Relaxed structures from a DFT study of interstitial F at the ⟨100⟩ edge dislocation in W (Im-3m)

They can include metastable forms and reference structures, such as a clean host or a free molecule. Learned potentials proposed many of the starting structures, and made any amorphous part.

The defect in the dipole's cell (FW588), relaxed in PBEsol with the first 376 atoms held:
589
Lattice="33.445 0 0 0.0809 31.2054 2.2307 0 0 8.9226" pbc="T T T"
W 2.45 0.112 2.232
W 5.795 0.27 2.232
W 12.425 0.322 2.232
W 9.115 0.389 2.233
W 30.802 2.045 2.232
W 0.664 2.185 2.232
W 3.999 2.333 2.232
W 14.274 2.309 2.232
W 7.396 2.539 2.232
W 10.779 2.627 2.232
W 19.402 4.161 2.232
W 29.096 4.163 2.231
W 16.137 4.323 2.232
W 32.348 4.284 2.231
W 2.171 4.414 2.232
W 12.809 4.541 2.233
W 5.481 4.56 2.232
W 8.957 4.834 2.232
W 21.084 6.326 2.231
W 24.266 6.288 2.231
W 27.449 6.329 2.231
W 17.896 6.437 2.232
W 30.641 6.422 2.231
W 0.392 6.541 2.232
W 14.69 6.59 2.232
W 3.595 6.667 2.232
W 11.393 6.681 2.233
W 6.807 6.814 2.232
W 22.718 8.534 2.231
W 25.854 8.534 2.232
W 19.59 8.608 2.232
W 28.993 8.598 2.231
W 16.487 8.743 2.232
W 32.126 8.707 2.232
W 1.792 8.837 2.232
W 13.454 8.913 2.232
W 4.85 8.987 2.232
W 7.802 9.185 2.233
W 10.563 9.183 2.232
W 21.205 10.814 2.231
W 24.3 10.77 2.231
W 27.401 10.803 2.231
W 18.135 10.932 2.232
W 30.495 10.9 2.231
W 0.12 11.032 2.232
W 15.109 11.109 2.232
W 3.159 11.185 2.232
W 12.132 11.34 2.232
W 6.156 11.366 2.233
W 9.147 11.52 2.232
W 22.769 13.034 2.231
W 25.846 13.027 2.231
W 19.71 13.134 2.232
W 28.918 13.105 2.231
W 31.969 13.237 2.232
W 16.683 13.304 2.232
W 1.557 13.392 2.232
W 13.679 13.516 2.232
W 4.576 13.559 2.232
W 7.603 13.698 2.233
W 10.657 13.694 2.232
W 30.408 15.446 2.232
W 33.437 15.603 2.232
W 15.21 15.702 2.232
W 3.022 15.76 2.233
W 6.063 15.893 2.233
W 9.124 15.944 2.233
W 12.184 15.875 2.233
W 1.46 17.969 2.232
W 4.512 18.101 2.233
W 13.72 18.072 2.232
W 7.584 18.179 2.233
W 10.661 18.172 2.233
W 2.935 20.306 2.233
W 6.028 20.403 2.233
W 9.13 20.437 2.233
W 12.224 20.392 2.233
W 1.303 22.499 2.233
W 4.436 22.608 2.233
W 7.576 22.673 2.232
W 10.712 22.672 2.233
W 2.789 24.784 2.233
W 5.981 24.877 2.233
W 9.164 24.918 2.233
W 12.345 24.88 2.233
W 1.082 26.922 2.233
W 4.334 27.044 2.233
W 7.571 27.131 2.233
W 10.794 27.138 2.233
W 2.628 29.161 2.232
W 5.926 29.295 2.233
W 12.462 29.318 2.232
W 9.198 29.371 2.233
W 0.782 0.036 4.463
W 4.119 0.189 4.463
W 14.101 0.205 4.463
W 7.46 0.346 4.463
W 10.766 0.388 4.463
W 32.454 2.115 4.462
W 15.971 2.182 4.463
W 2.324 2.257 4.463
W 5.684 2.424 4.463
W 12.457 2.529 4.462
W 9.075 2.605 4.463
W 27.475 4.113 4.462
W 17.77 4.238 4.462
W 30.719 4.221 4.462
W 0.532 4.348 4.462
W 14.488 4.428 4.463
W 3.808 4.481 4.462
W 7.179 4.674 4.463
W 10.594 4.912 4.462
W 22.674 6.297 4.462
W 25.855 6.3 4.462
W 19.489 6.374 4.462
W 29.042 6.37 4.462
W 16.29 6.512 4.463
W 32.237 6.48 4.462
W 1.988 6.603 4.462
W 5.187 6.731 4.463
W 13.061 6.655 4.463
W 8.479 6.904 4.462
W 24.284 8.525 4.462
W 21.151 8.563 4.462
W 27.423 8.559 4.462
W 30.56 8.65 4.462
W 18.032 8.67 4.462
W 0.24 8.77 4.463
W 14.951 8.826 4.463
W 3.329 8.908 4.463
W 11.968 9.009 4.462
W 6.335 9.067 4.464
W 9.197 9.36 4.463
W 22.75 10.782 4.462
W 25.85 10.777 4.462
W 28.95 10.845 4.462
W 19.666 10.865 4.462
W 16.614 11.014 4.463
W 32.033 10.962 4.462
W 1.644 11.107 4.463
W 13.614 11.212 4.463
W 4.661 11.273 4.463
W 7.637 11.475 4.463
W 10.658 11.481 4.463
W 24.307 13.019 4.462
W 21.236 13.073 4.462
W 27.384 13.057 4.462
W 18.192 13.211 4.462
W 30.446 13.166 4.462
W 0.043 13.313 4.463
W 15.179 13.408 4.463
W 3.068 13.475 4.463
W 6.085 13.639 4.463
W 12.176 13.619 4.463
W 9.13 13.722 4.463
W 31.923 15.524 4.463
W 16.715 15.603 4.463
W 1.507 15.683 4.463
W 4.54 15.831 4.463
W 13.7 15.797 4.463
W 7.59 15.933 4.464
W 10.656 15.926 4.463
W 33.387 17.894 4.463
W 2.984 18.04 4.463
W 12.194 18.133 4.463
W 6.046 18.15 4.464
W 9.123 18.187 4.464
W 1.396 20.244 4.463
W 4.48 20.361 4.463
W 7.579 20.429 4.463
W 10.68 20.424 4.464
W 2.869 22.557 4.463
W 6.007 22.647 4.463
W 12.279 22.643 4.463
W 9.146 22.681 4.463
W 1.193 24.726 4.463
W 4.387 24.836 4.464
W 7.574 24.906 4.463
W 10.756 24.91 4.463
W 2.711 26.986 4.463
W 5.955 27.093 4.463
W 9.185 27.148 4.463
W 12.408 27.104 4.463
W 0.975 29.091 4.463
W 4.28 29.231 4.463
W 7.566 29.345 4.463
W 10.829 29.363 4.463
W 32.647 31.17 4.463
W 2.45 0.112 6.693
W 5.795 0.27 6.694
W 12.425 0.322 6.694
W 9.115 0.389 6.694
W 30.802 2.045 6.693
W 0.664 2.185 6.693
W 3.999 2.333 6.693
W 14.274 2.309 6.694
W 7.396 2.539 6.694
W 10.779 2.627 6.694
W 19.402 4.161 6.693
W 29.096 4.163 6.693
W 16.137 4.323 6.693
W 32.348 4.284 6.693
W 2.171 4.414 6.693
W 12.809 4.541 6.694
W 5.481 4.56 6.694
W 8.957 4.834 6.694
W 21.084 6.326 6.693
W 24.266 6.288 6.693
W 27.449 6.329 6.693
W 17.896 6.437 6.693
W 30.641 6.422 6.693
W 0.392 6.541 6.693
W 14.69 6.59 6.693
W 3.595 6.667 6.693
W 11.393 6.681 6.694
W 6.807 6.814 6.693
W 22.718 8.534 6.693
W 25.854 8.534 6.693
W 19.59 8.608 6.693
W 28.993 8.598 6.693
W 16.487 8.743 6.693
W 32.126 8.707 6.693
W 1.792 8.837 6.693
W 13.454 8.913 6.693
W 4.85 8.987 6.694
W 7.802 9.185 6.694
W 10.563 9.183 6.694
W 21.205 10.814 6.693
W 24.3 10.77 6.692
W 27.401 10.803 6.693
W 18.135 10.932 6.693
W 30.495 10.9 6.693
W 0.12 11.032 6.693
W 15.109 11.109 6.693
W 3.159 11.185 6.693
W 12.132 11.34 6.693
W 6.156 11.366 6.694
W 9.147 11.52 6.694
W 22.769 13.034 6.693
W 25.846 13.027 6.693
W 19.71 13.134 6.693
W 28.918 13.105 6.693
W 31.969 13.237 6.693
W 16.683 13.304 6.693
W 1.557 13.392 6.693
W 13.679 13.516 6.694
W 4.576 13.559 6.694
W 7.603 13.698 6.694
W 10.657 13.694 6.694
W 30.408 15.446 6.693
W 33.437 15.603 6.694
W 15.21 15.702 6.693
W 3.022 15.76 6.694
W 6.063 15.893 6.694
W 9.124 15.944 6.694
W 12.184 15.875 6.694
W 1.46 17.969 6.694
W 4.512 18.101 6.694
W 13.72 18.072 6.694
W 7.584 18.179 6.694
W 10.661 18.172 6.694
W 2.935 20.306 6.694
W 6.028 20.403 6.694
W 9.13 20.437 6.694
W 12.224 20.392 6.694
W 1.303 22.499 6.694
W 4.436 22.608 6.694
W 7.576 22.673 6.694
W 10.712 22.672 6.694
W 2.789 24.784 6.694
W 5.981 24.877 6.694
W 9.164 24.918 6.694
W 12.345 24.88 6.694
W 1.082 26.922 6.694
W 4.334 27.044 6.694
W 7.571 27.131 6.694
W 10.794 27.138 6.694
W 2.628 29.161 6.694
W 5.926 29.295 6.694
W 12.462 29.318 6.694
W 9.198 29.371 6.694
W 0.782 0.036 8.924
W 4.119 0.189 8.924
W 14.101 0.205 8.925
W 7.46 0.346 8.925
W 10.766 0.388 8.925
W 32.454 2.115 8.924
W 15.971 2.182 8.924
W 2.324 2.257 8.924
W 5.684 2.424 8.925
W 12.457 2.529 8.924
W 9.075 2.605 8.925
W 27.475 4.113 8.924
W 17.77 4.238 8.924
W 30.719 4.221 8.924
W 0.532 4.348 8.924
W 14.488 4.428 8.925
W 3.808 4.481 8.924
W 7.179 4.674 8.924
W 10.594 4.912 8.924
W 22.674 6.297 8.924
W 25.855 6.3 8.924
W 19.489 6.374 8.924
W 29.042 6.37 8.923
W 16.29 6.512 8.924
W 32.237 6.48 8.924
W 1.988 6.603 8.924
W 5.187 6.731 8.925
W 13.061 6.655 8.925
W 8.479 6.904 8.924
W 24.284 8.525 8.924
W 21.151 8.563 8.924
W 27.423 8.559 8.924
W 30.56 8.65 8.924
W 18.032 8.67 8.924
W 0.24 8.77 8.924
W 14.951 8.826 8.924
W 3.329 8.908 8.924
W 11.968 9.009 8.924
W 6.335 9.067 8.925
W 9.196 9.36 8.925
W 22.75 10.782 8.924
W 25.85 10.777 8.924
W 28.95 10.845 8.924
W 19.666 10.865 8.924
W 16.614 11.014 8.925
W 32.033 10.962 8.924
W 1.644 11.107 8.925
W 13.614 11.212 8.924
W 4.661 11.273 8.925
W 7.637 11.475 8.925
W 10.658 11.481 8.925
W 24.307 13.019 8.924
W 21.236 13.073 8.924
W 27.384 13.057 8.924
W 18.192 13.211 8.924
W 30.446 13.166 8.924
W 0.043 13.313 8.925
W 15.179 13.408 8.924
W 3.068 13.475 8.924
W 6.085 13.639 8.925
W 12.176 13.619 8.925
W 9.13 13.722 8.925
W 31.923 15.524 8.924
W 16.715 15.603 8.924
W 1.507 15.683 8.924
W 4.54 15.831 8.924
W 13.7 15.797 8.924
W 7.59 15.933 8.924
W 10.656 15.926 8.924
W 33.387 17.894 8.923
W 2.984 18.04 8.924
W 12.194 18.133 8.924
W 6.046 18.15 8.924
W 9.123 18.187 8.924
W 1.396 20.244 8.924
W 4.48 20.361 8.924
W 7.579 20.429 8.924
W 10.68 20.424 8.924
W 2.869 22.557 8.924
W 6.007 22.647 8.924
W 12.279 22.643 8.924
W 9.146 22.681 8.924
W 1.193 24.726 8.924
W 4.387 24.836 8.924
W 7.574 24.906 8.924
W 10.756 24.91 8.924
W 2.711 26.986 8.924
W 5.955 27.093 8.924
W 9.185 27.148 8.924
W 12.408 27.104 8.924
W 0.975 29.091 8.924
W 4.28 29.231 8.924
W 7.566 29.345 8.924
W 10.829 29.363 8.924
W 32.647 31.17 8.924
W 15.816 0.068 2.233
W 24.235 1.835 2.236
W 20.968 1.901 2.236
W 27.503 1.907 2.232
W 17.654 2.074 2.233
W 22.638 4.07 2.233
W 25.861 4.074 2.232
W 21.248 15.333 2.229
W 24.306 15.263 2.227
W 27.367 15.312 2.229
W 18.221 15.502 2.231
W 22.777 17.517 2.223
W 25.829 17.508 2.224
W 28.856 17.643 2.226
W 19.755 17.691 2.228
W 31.874 17.812 2.231
W 16.748 17.899 2.231
W 24.293 19.703 2.216
W 27.285 19.827 2.224
W 21.305 19.862 2.223
W 30.279 20.016 2.227
W 18.319 20.09 2.229
W 33.313 20.172 2.231
W 15.291 20.27 2.232
W 25.665 22.024 2.221
W 22.904 22.051 2.2
W 28.603 22.209 2.226
W 19.978 22.276 2.229
W 31.649 22.364 2.23
W 16.933 22.456 2.231
W 13.836 22.596 2.233
W 29.869 24.533 2.234
W 18.708 24.61 2.239
W 33.047 24.666 2.234
W 15.523 24.769 2.234
W 27.99 26.649 2.24
W 31.271 26.794 2.235
W 17.289 26.887 2.236
W 14.025 27.047 2.233
W 26.039 28.675 2.242
W 19.15 28.912 2.238
W 29.444 28.875 2.234
W 32.767 29.023 2.233
W 15.771 29.141 2.234
W 24.31 30.818 2.233
W 20.988 30.918 2.236
W 27.631 30.925 2.232
W 30.98 31.097 2.233
W 17.6 31.153 2.234
W 26.683 24.395 2.257
W 21.977 24.47 2.308
W 24.383 26.422 2.285
W 20.607 26.671 2.257
W 22.605 28.649 2.258
W 22.778 19.723 4.446
W 25.801 19.731 4.446
W 24.238 21.854 4.449
W 27.112 22.127 4.448
W 21.452 22.174 4.443
W 24.901 24.328 4.388
W 22.604 1.851 4.468
W 25.865 1.857 4.466
W 19.316 1.98 4.463
W 29.148 1.973 4.464
W 21.024 4.107 4.463
W 24.249 4.059 4.463
W 22.774 15.281 4.459
W 25.84 15.272 4.458
W 19.731 15.408 4.46
W 28.89 15.372 4.46
W 24.303 17.484 4.452
W 21.257 17.585 4.459
W 27.347 17.563 4.457
W 30.364 17.728 4.459
W 18.252 17.795 4.459
W 15.238 17.993 4.462
W 28.779 19.925 4.456
W 19.816 19.985 4.458
W 31.79 20.097 4.46
W 16.812 20.185 4.461
W 13.761 20.338 4.463
W 30.112 22.291 4.461
W 18.461 22.365 4.461
W 33.194 22.434 4.462
W 15.389 22.533 4.463
W 20.301 24.514 4.473
W 28.256 24.462 4.476
W 31.449 24.6 4.462
W 17.117 24.69 4.463
W 13.934 24.833 4.463
W 22.51 26.42 4.492
W 26.282 26.534 4.458
W 29.628 26.72 4.467
W 18.938 26.783 4.471
W 32.9 26.859 4.464
W 15.654 26.972 4.464
W 24.304 28.595 4.46
W 20.911 28.739 4.475
W 27.754 28.782 4.468
W 17.451 29.033 4.466
W 31.105 28.951 4.465
W 14.108 29.239 4.463
W 22.658 30.842 4.477
W 25.967 30.852 4.473
W 19.314 31.021 4.468
W 29.311 31.018 4.466
W 25.66 22.016 6.642
W 24.684 26.409 6.619
W 15.816 0.067 6.694
W 24.237 1.835 6.695
W 20.969 1.902 6.695
W 27.503 1.907 6.697
W 17.652 2.076 6.694
W 22.639 4.071 6.694
W 25.86 4.073 6.694
W 21.248 15.331 6.69
W 24.307 15.263 6.69
W 27.368 15.311 6.69
W 18.221 15.502 6.693
W 22.775 17.515 6.688
W 25.829 17.506 6.685
W 28.856 17.644 6.69
W 19.751 17.686 6.69
W 31.874 17.812 6.691
W 16.747 17.899 6.692
W 24.294 19.683 6.672
W 27.284 19.833 6.68
W 21.298 19.854 6.689
W 30.278 20.015 6.69
W 18.318 20.088 6.692
W 33.313 20.172 6.693
W 15.29 20.27 6.693
W 22.865 21.977 6.674
W 28.599 22.211 6.689
W 19.964 22.275 6.69
W 31.649 22.366 6.692
W 16.928 22.455 6.693
W 13.834 22.595 6.694
W 21.83 24.371 6.664
W 26.687 24.387 6.685
W 29.866 24.533 6.697
W 18.692 24.603 6.696
W 33.046 24.665 6.693
W 15.521 24.769 6.696
W 20.594 26.647 6.698
W 27.981 26.631 6.701
W 31.271 26.792 6.694
W 17.287 26.883 6.697
W 14.024 27.047 6.695
W 22.641 28.58 6.702
W 26.05 28.659 6.702
W 19.154 28.906 6.697
W 29.435 28.869 6.698
W 32.767 29.023 6.694
W 15.769 29.141 6.695
W 24.311 30.804 6.704
W 20.996 30.909 6.7
W 27.641 30.934 6.701
W 30.98 31.095 6.695
W 17.601 31.151 6.695
F 23.551 24.989 7.876
W 22.604 1.851 8.926
W 25.866 1.855 8.925
W 19.316 1.981 8.927
W 29.148 1.974 8.924
W 21.023 4.107 8.924
W 24.249 4.059 8.925
W 22.774 15.282 8.92
W 25.84 15.273 8.92
W 19.732 15.41 8.923
W 28.89 15.373 8.922
W 24.302 17.49 8.917
W 21.259 17.591 8.918
W 27.346 17.564 8.916
W 30.364 17.729 8.922
W 18.252 17.796 8.924
W 15.238 17.992 8.923
W 22.786 19.746 8.915
W 25.802 19.733 8.91
W 28.774 19.932 8.916
W 19.818 19.988 8.919
W 31.79 20.096 8.921
W 16.811 20.186 8.923
W 13.761 20.338 8.924
W 24.298 21.87 8.868
W 27.106 22.147 8.906
W 21.48 22.187 8.921
W 30.114 22.29 8.922
W 18.468 22.365 8.926
W 33.195 22.435 8.924
W 15.39 22.533 8.925
W 20.29 24.504 8.941
W 28.277 24.463 8.925
W 31.451 24.601 8.926
W 17.117 24.691 8.929
W 13.934 24.833 8.925
W 29.634 26.721 8.928
W 18.935 26.779 8.931
W 32.9 26.859 8.925
W 15.655 26.972 8.927
W 24.303 28.542 8.941
W 20.88 28.758 8.929
W 27.728 28.751 8.932
W 17.455 29.032 8.926
W 31.104 28.951 8.925
W 14.109 29.239 8.925
W 22.659 30.833 8.925
W 25.964 30.844 8.925
W 19.301 31.034 8.926
W 29.305 31.012 8.926
W 22.287 26.503 9.025
W 26.272 26.464 8.959
W 24.339 24.302 9.836
